Relaxed structures from a DFT study of N2 adsorbed on Mo(110) precovered with 23.2 B per nm²

They can include metastable forms and reference structures, such as a clean host or a free molecule. Learned potentials proposed many of the starting structures, and made any amorphous part.

A slab (B26Mo64N2), relaxed in rev-vdW-DF2 with the first 32 atoms held:
92
Lattice="10.9074 0 0 -3.6358 10.2836 0 0 0 25" pbc="T T F"
Mo 0 0 6
Mo 2.727 0 6
Mo 5.454 0 6
Mo 8.181 0 6
Mo -0.909 2.571 6
Mo 1.818 2.571 6
Mo 4.545 2.571 6
Mo 7.272 2.571 6
Mo -1.818 5.142 6
Mo 0.909 5.142 6
Mo 3.636 5.142 6
Mo 6.363 5.142 6
Mo -2.727 7.713 6
Mo 0 7.713 6
Mo 2.727 7.713 6
Mo 5.454 7.713 6
Mo 0.909 1.285 8.226
Mo 3.636 1.285 8.226
Mo 6.363 1.285 8.226
Mo 9.089 1.285 8.226
Mo 0 3.856 8.226
Mo 2.727 3.856 8.226
Mo 5.454 3.856 8.226
Mo 8.181 3.856 8.226
Mo -0.909 6.427 8.226
Mo 1.818 6.427 8.226
Mo 4.545 6.427 8.226
Mo 7.272 6.427 8.226
Mo -1.818 8.998 8.226
Mo 0.909 8.998 8.226
Mo 3.636 8.998 8.226
Mo 6.363 8.998 8.226
Mo 4.556 2.589 10.314
Mo 6.35 5.125 10.314
Mo -2.711 7.732 10.318
Mo -0.922 10.263 10.318
Mo 10.884 0.016 10.533
Mo 1.75 2.6 10.47
Mo 7.29 2.558 10.522
Mo -1.765 5.095 10.468
Mo 3.58 5.181 10.48
Mo 0.061 7.67 10.488
Mo 5.403 7.767 10.47
Mo 1.88 10.249 10.468
Mo 8.186 0.011 10.596
Mo 9.99 2.562 10.596
Mo 0.898 5.128 10.553
Mo 2.736 7.728 10.553
Mo 3.63 1.286 12.278
Mo 7.269 6.433 12.278
Mo 5.324 3.948 12.475
Mo -1.697 8.912 12.493
Mo 1.011 1.189 12.843
Mo 6.259 1.376 12.81
Mo 2.775 3.7 12.797
Mo 8.061 3.924 12.81
Mo -1.041 6.444 12.802
Mo 1.896 6.372 12.832
Mo 4.708 6.434 12.797
Mo 6.487 8.934 12.843
Mo 0.849 9.117 12.802
Mo -0.026 3.836 12.898
Mo 3.646 9.029 12.898
Mo 9.085 1.289 12.958
B 4.565 2.458 14.05
B 6.476 5.161 14.05
B 2.708 0.115 14.069
B 8.066 7.692 14.069
B 6.293 3.262 14.32
B 0.501 7.358 14.28
B -2.666 9.598 14.337
B 4.378 0.708 14.398
B 2.895 1.868 14.398
B 8.064 5.92 14.398
B 6.475 6.932 14.398
B 10.507 0.283 14.541
B 7.662 2.295 14.526
B 1.414 2.854 14.537
B 1.548 4.648 14.502
B -1.443 4.859 14.512
B 3.199 5.451 14.516
B 0.204 5.672 14.527
B 3.406 7.274 14.502
B 5.052 7.999 14.537
B 1.992 8.201 14.527
B 2.21 10.025 14.512
B 7.47 0.482 14.573
B -0.207 2.098 14.586
B 9.307 3.08 14.573
B 5.224 9.78 14.586
N 3.84 4.998 15.725
N 4.351 4.636 16.66

A slab (B26Mo64N2), relaxed in rev-vdW-DF2 with the first 32 atoms held:
92
Lattice="10.9074 0 0 -3.6358 10.2836 0 0 0 25" pbc="T T F"
Mo 0 0 6
Mo 2.727 0 6
Mo 5.454 0 6
Mo 8.181 0 6
Mo -0.909 2.571 6
Mo 1.818 2.571 6
Mo 4.545 2.571 6
Mo 7.272 2.571 6
Mo -1.818 5.142 6
Mo 0.909 5.142 6
Mo 3.636 5.142 6
Mo 6.363 5.142 6
Mo -2.727 7.713 6
Mo 0 7.713 6
Mo 2.727 7.713 6
Mo 5.454 7.713 6
Mo 0.909 1.285 8.226
Mo 3.636 1.285 8.226
Mo 6.363 1.285 8.226
Mo 9.089 1.285 8.226
Mo 0 3.856 8.226
Mo 2.727 3.856 8.226
Mo 5.454 3.856 8.226
Mo 8.181 3.856 8.226
Mo -0.909 6.427 8.226
Mo 1.818 6.427 8.226
Mo 4.545 6.427 8.226
Mo 7.272 6.427 8.226
Mo -1.818 8.998 8.226
Mo 0.909 8.998 8.226
Mo 3.636 8.998 8.226
Mo 6.363 8.998 8.226
Mo 4.554 2.593 10.321
Mo 6.345 5.126 10.321
Mo -2.71 7.729 10.32
Mo -0.918 10.262 10.32
Mo 10.891 0.012 10.524
Mo 1.754 2.601 10.473
Mo 7.288 2.559 10.525
Mo -1.769 5.091 10.473
Mo 0.89 5.115 10.531
Mo 3.586 5.177 10.476
Mo 0.05 7.677 10.477
Mo 2.746 7.74 10.531
Mo 5.404 7.763 10.472
Mo 1.882 10.254 10.473
Mo 8.191 0.015 10.601
Mo 9.988 2.556 10.602
Mo 3.636 1.286 12.284
Mo 7.271 6.427 12.284
Mo 5.315 3.955 12.508
Mo -1.68 8.901 12.507
Mo 1.82 6.425 12.679
Mo 1.009 1.185 12.811
Mo 6.263 1.386 12.81
Mo 2.777 3.717 12.82
Mo 8.053 3.918 12.811
Mo -1.055 6.43 12.821
Mo 4.692 6.426 12.82
Mo 6.489 8.937 12.809
Mo 0.858 9.135 12.822
Mo -0.011 3.841 12.91
Mo 3.647 9.013 12.91
Mo 9.089 1.285 12.963
B 2.706 0.116 14.067
B 4.567 2.454 14.07
B 6.48 5.16 14.07
B 8.063 7.695 14.067
B 6.303 3.256 14.336
B 3.125 5.503 14.269
B 0.514 7.349 14.262
B -2.67 9.599 14.332
B 4.38 0.708 14.403
B 2.892 1.861 14.403
B 8.064 5.918 14.403
B 6.48 6.937 14.403
B 10.511 0.279 14.537
B 7.667 2.292 14.537
B 1.418 2.829 14.512
B 1.624 4.686 14.527
B -1.44 4.851 14.512
B 0.245 5.661 14.523
B 3.395 7.191 14.527
B 5.077 8.004 14.512
B 2.016 8.165 14.523
B 2.218 10.025 14.511
B 7.47 0.475 14.573
B -0.198 2.096 14.573
B 9.314 3.083 14.573
B 5.229 9.772 14.573
N -0.756 8.549 17.164
N -1.445 7.773 17.532

A slab (B26Mo64N2), relaxed in rev-vdW-DF2 with the first 32 atoms held:
92
Lattice="10.9074 0 0 -3.6358 10.2836 0 0 0 25" pbc="T T F"
Mo 0 0 6
Mo 2.727 0 6
Mo 5.454 0 6
Mo 8.181 0 6
Mo -0.909 2.571 6
Mo 1.818 2.571 6
Mo 4.545 2.571 6
Mo 7.272 2.571 6
Mo -1.818 5.142 6
Mo 0.909 5.142 6
Mo 3.636 5.142 6
Mo 6.363 5.142 6
Mo -2.727 7.713 6
Mo 0 7.713 6
Mo 2.727 7.713 6
Mo 5.454 7.713 6
Mo 0.909 1.285 8.226
Mo 3.636 1.285 8.226
Mo 6.363 1.285 8.226
Mo 9.089 1.285 8.226
Mo 0 3.856 8.226
Mo 2.727 3.856 8.226
Mo 5.454 3.856 8.226
Mo 8.181 3.856 8.226
Mo -0.909 6.427 8.226
Mo 1.818 6.427 8.226
Mo 4.545 6.427 8.226
Mo 7.272 6.427 8.226
Mo -1.818 8.998 8.226
Mo 0.909 8.998 8.226
Mo 3.636 8.998 8.226
Mo 6.363 8.998 8.226
Mo 4.554 2.593 10.321
Mo 6.345 5.126 10.321
Mo -2.71 7.729 10.32
Mo -0.918 10.262 10.32
Mo 10.891 0.012 10.524
Mo 1.754 2.601 10.472
Mo 7.288 2.559 10.525
Mo -1.768 5.091 10.473
Mo 0.89 5.115 10.531
Mo 3.586 5.177 10.476
Mo 0.05 7.677 10.477
Mo 2.746 7.739 10.531
Mo 5.404 7.763 10.472
Mo 1.882 10.254 10.473
Mo 8.191 0.015 10.601
Mo 9.988 2.557 10.601
Mo 3.636 1.286 12.284
Mo 7.271 6.427 12.284
Mo 5.315 3.954 12.509
Mo -1.681 8.902 12.506
Mo 1.819 6.426 12.68
Mo 1.009 1.186 12.81
Mo 6.262 1.386 12.811
Mo 2.777 3.718 12.82
Mo 8.053 3.918 12.811
Mo -1.055 6.43 12.821
Mo 4.692 6.426 12.82
Mo 6.489 8.937 12.809
Mo 0.857 9.135 12.823
Mo -0.011 3.841 12.91
Mo 3.647 9.014 12.911
Mo 9.089 1.286 12.963
B 2.705 0.116 14.068
B 4.566 2.454 14.07
B 6.48 5.16 14.071
B 8.063 7.695 14.066
B 6.303 3.256 14.337
B 3.125 5.503 14.267
B 0.513 7.349 14.262
B -2.67 9.6 14.332
B 4.379 0.708 14.403
B 2.892 1.861 14.403
B 8.064 5.919 14.403
B 6.481 6.937 14.403
B 10.511 0.28 14.537
B 7.667 2.292 14.537
B 1.418 2.829 14.511
B 1.623 4.686 14.525
B -1.44 4.852 14.511
B 0.244 5.661 14.523
B 3.395 7.191 14.525
B 5.077 8.003 14.512
B 2.016 8.165 14.522
B 2.218 10.025 14.511
B 7.469 0.475 14.573
B -0.198 2.096 14.573
B 9.314 3.083 14.573
B 5.229 9.772 14.573
N -0.809 8.517 17.174
N -1.53 7.754 17.507

A slab (B26Mo64N2), relaxed in rev-vdW-DF2 with the first 32 atoms held:
92
Lattice="10.9074 0 0 -3.6358 10.2836 0 0 0 25" pbc="T T F"
Mo 0 0 6
Mo 2.727 0 6
Mo 5.454 0 6
Mo 8.181 0 6
Mo -0.909 2.571 6
Mo 1.818 2.571 6
Mo 4.545 2.571 6
Mo 7.272 2.571 6
Mo -1.818 5.142 6
Mo 0.909 5.142 6
Mo 3.636 5.142 6
Mo 6.363 5.142 6
Mo -2.727 7.713 6
Mo 0 7.713 6
Mo 2.727 7.713 6
Mo 5.454 7.713 6
Mo 0.909 1.285 8.226
Mo 3.636 1.285 8.226
Mo 6.363 1.285 8.226
Mo 9.089 1.285 8.226
Mo 0 3.856 8.226
Mo 2.727 3.856 8.226
Mo 5.454 3.856 8.226
Mo 8.181 3.856 8.226
Mo -0.909 6.427 8.226
Mo 1.818 6.427 8.226
Mo 4.545 6.427 8.226
Mo 7.272 6.427 8.226
Mo -1.818 8.998 8.226
Mo 0.909 8.998 8.226
Mo 3.636 8.998 8.226
Mo 6.363 8.998 8.226
Mo 4.554 2.592 10.321
Mo 6.346 5.126 10.32
Mo -2.71 7.729 10.321
Mo -0.918 10.262 10.321
Mo 10.891 0.011 10.525
Mo 1.754 2.601 10.473
Mo 7.288 2.559 10.524
Mo -1.768 5.091 10.473
Mo 0.89 5.115 10.531
Mo 3.586 5.177 10.477
Mo 0.05 7.678 10.477
Mo 2.746 7.74 10.531
Mo 5.404 7.763 10.473
Mo 1.882 10.254 10.473
Mo 8.191 0.015 10.602
Mo 9.988 2.556 10.602
Mo 3.635 1.285 12.284
Mo 7.272 6.428 12.284
Mo 5.316 3.954 12.507
Mo -1.679 8.9 12.508
Mo 1.816 6.429 12.68
Mo 1.009 1.185 12.811
Mo 6.263 1.385 12.81
Mo 2.778 3.719 12.822
Mo 8.054 3.917 12.81
Mo -1.057 6.429 12.82
Mo 4.691 6.425 12.82
Mo 6.49 8.937 12.811
Mo 0.858 9.137 12.82
Mo -0.011 3.841 12.91
Mo 3.646 9.014 12.91
Mo 9.09 1.285 12.963
B 2.705 0.117 14.07
B 4.566 2.455 14.069
B 6.48 5.16 14.067
B 8.063 7.695 14.071
B 6.305 3.255 14.332
B 3.122 5.506 14.262
B 0.511 7.352 14.268
B -2.667 9.599 14.337
B 4.38 0.71 14.404
B 2.892 1.863 14.405
B 8.063 5.918 14.404
B 6.479 6.936 14.404
B 10.512 0.279 14.537
B 7.667 2.292 14.537
B 1.418 2.83 14.511
B 1.62 4.689 14.522
B -1.441 4.851 14.512
B 0.241 5.663 14.526
B 3.392 7.194 14.522
B 5.076 8.003 14.512
B 2.013 8.169 14.526
B 2.218 10.025 14.512
B 7.47 0.475 14.573
B -0.198 2.096 14.573
B 9.314 3.083 14.573
B 5.229 9.772 14.573
N 4.413 4.353 17.174
N 5.147 5.112 17.485

A slab (B26Mo64N2), relaxed in rev-vdW-DF2 with the first 32 atoms held:
92
Lattice="10.9074 0 0 -3.6358 10.2836 0 0 0 25" pbc="T T F"
Mo 0 0 6
Mo 2.727 0 6
Mo 5.454 0 6
Mo 8.181 0 6
Mo -0.909 2.571 6
Mo 1.818 2.571 6
Mo 4.545 2.571 6
Mo 7.272 2.571 6
Mo -1.818 5.142 6
Mo 0.909 5.142 6
Mo 3.636 5.142 6
Mo 6.363 5.142 6
Mo -2.727 7.713 6
Mo 0 7.713 6
Mo 2.727 7.713 6
Mo 5.454 7.713 6
Mo 0.909 1.285 8.226
Mo 3.636 1.285 8.226
Mo 6.363 1.285 8.226
Mo 9.089 1.285 8.226
Mo 0 3.856 8.226
Mo 2.727 3.856 8.226
Mo 5.454 3.856 8.226
Mo 8.181 3.856 8.226
Mo -0.909 6.427 8.226
Mo 1.818 6.427 8.226
Mo 4.545 6.427 8.226
Mo 7.272 6.427 8.226
Mo -1.818 8.998 8.226
Mo 0.909 8.998 8.226
Mo 3.636 8.998 8.226
Mo 6.363 8.998 8.226
Mo 6.354 5.112 10.342
Mo -2.712 7.726 10.306
Mo -0.916 10.272 10.303
Mo 1.738 2.583 10.435
Mo 4.583 2.595 10.357
Mo 5.416 7.771 10.45
Mo 10.877 0.014 10.498
Mo -1.756 5.089 10.479
Mo 0.893 5.132 10.521
Mo 3.623 5.15 10.471
Mo 0.078 7.666 10.493
Mo 2.736 7.727 10.534
Mo 1.892 10.255 10.506
Mo 8.175 0.018 10.601
Mo 7.273 2.563 10.575
Mo 9.975 2.562 10.581
Mo 3.615 1.24 12.286
Mo 7.323 6.458 12.283
Mo -1.69 8.922 12.437
Mo 2.664 3.643 12.598
Mo 5.359 3.99 12.625
Mo 4.756 6.548 12.673
Mo 0.988 1.162 12.815
Mo 8.092 3.963 12.822
Mo 1.966 6.324 12.76
Mo -0.991 6.459 12.843
Mo 6.507 8.953 12.843
Mo 9.077 1.292 12.928
Mo -0.018 3.821 12.912
Mo 3.666 9.033 12.911
Mo 0.869 9.08 12.853
Mo 6.15 1.427 13.032
B 2.68 0.037 14.063
B 8.154 7.764 14.053
B 4.264 2.529 14.196
B 6.5 5.434 14.2
B 0.6 7.29 14.271
B -2.641 9.6 14.312
B 4.324 0.661 14.422
B 2.757 1.738 14.386
B 8.151 6.003 14.416
B 6.573 7.127 14.388
B 10.511 0.283 14.537
B 1.406 2.813 14.476
B 6.485 3.088 14.502
B 1.651 4.59 14.476
B -1.395 4.875 14.517
B 3.326 5.21 14.475
B 0.3 5.62 14.499
B 3.493 7.08 14.527
B 5.074 7.997 14.518
B 2.095 8.099 14.527
B 2.218 9.96 14.537
B 7.497 0.433 14.593
B -0.215 2.062 14.564
B 7.83 2.21 14.564
B 9.349 3.096 14.597
N 4.355 4.061 14.628
B 5.245 9.773 14.595
N 5.754 4.293 14.822

A slab (B26Mo64N2), relaxed in rev-vdW-DF2 with the first 32 atoms held:
92
Lattice="10.9074 0 0 -3.6358 10.2836 0 0 0 25" pbc="T T F"
Mo 0 0 6
Mo 2.727 0 6
Mo 5.454 0 6
Mo 8.181 0 6
Mo -0.909 2.571 6
Mo 1.818 2.571 6
Mo 4.545 2.571 6
Mo 7.272 2.571 6
Mo -1.818 5.142 6
Mo 0.909 5.142 6
Mo 3.636 5.142 6
Mo 6.363 5.142 6
Mo -2.727 7.713 6
Mo 0 7.713 6
Mo 2.727 7.713 6
Mo 5.454 7.713 6
Mo 0.909 1.285 8.226
Mo 3.636 1.285 8.226
Mo 6.363 1.285 8.226
Mo 9.089 1.285 8.226
Mo 0 3.856 8.226
Mo 2.727 3.856 8.226
Mo 5.454 3.856 8.226
Mo 8.181 3.856 8.226
Mo -0.909 6.427 8.226
Mo 1.818 6.427 8.226
Mo 4.545 6.427 8.226
Mo 7.272 6.427 8.226
Mo -1.818 8.998 8.226
Mo 0.909 8.998 8.226
Mo 3.636 8.998 8.226
Mo 6.363 8.998 8.226
Mo 4.559 2.62 10.317
Mo -0.935 10.261 10.327
Mo 6.364 5.157 10.387
Mo -2.711 7.703 10.353
Mo 0.041 7.673 10.444
Mo 1.865 10.27 10.436
Mo 10.884 0.003 10.505
Mo 1.748 2.61 10.457
Mo 7.285 2.562 10.513
Mo -1.774 5.09 10.463
Mo 0.904 5.116 10.534
Mo 3.585 5.191 10.494
Mo 2.74 7.732 10.531
Mo 5.419 7.74 10.496
Mo 9.983 2.549 10.583
Mo 4.542 10.282 10.557
Mo 3.616 1.363 12.274
Mo 7.348 6.412 12.412
Mo 5.34 3.98 12.543
Mo -1.678 8.904 12.472
Mo 1.788 6.573 12.707
Mo 6.479 8.944 12.75
Mo 0.855 9.254 12.719
Mo 1.002 1.168 12.809
Mo 6.225 1.394 12.784
Mo -0.057 3.756 12.849
Mo 8.048 3.857 12.832
Mo -0.953 6.388 12.765
Mo 9.04 1.218 12.919
Mo 2.748 3.8 12.856
Mo 4.71 6.42 12.938
Mo 3.608 9.042 12.878
B 2.699 0.156 14.051
B 4.55 2.502 14.084
B 6.539 5.207 14.185
B 0.316 7.704 14.23
B 2.993 5.557 14.268
B 4.351 0.765 14.394
B 2.873 1.908 14.4
B 6.269 3.238 14.37
B 6.382 7.122 14.364
B 8.004 7.964 14.428
B -2.631 9.666 14.354
B 10.475 0.264 14.496
B 7.412 0.439 14.541
B -0.194 2.023 14.531
B 7.573 2.188 14.522
B 1.388 2.837 14.499
B 9.212 2.759 14.54
B 1.498 4.703 14.544
B 3.281 7.247 14.48
B 4.978 8.067 14.498
B 1.952 8.271 14.471
B 5.204 9.783 14.528
B 2.162 10.044 14.514
B 8.226 5.491 14.62
B -1.459 4.358 14.664
N -2.009 6.814 14.777
B -0.078 5.291 14.87
N -0.566 6.728 14.904
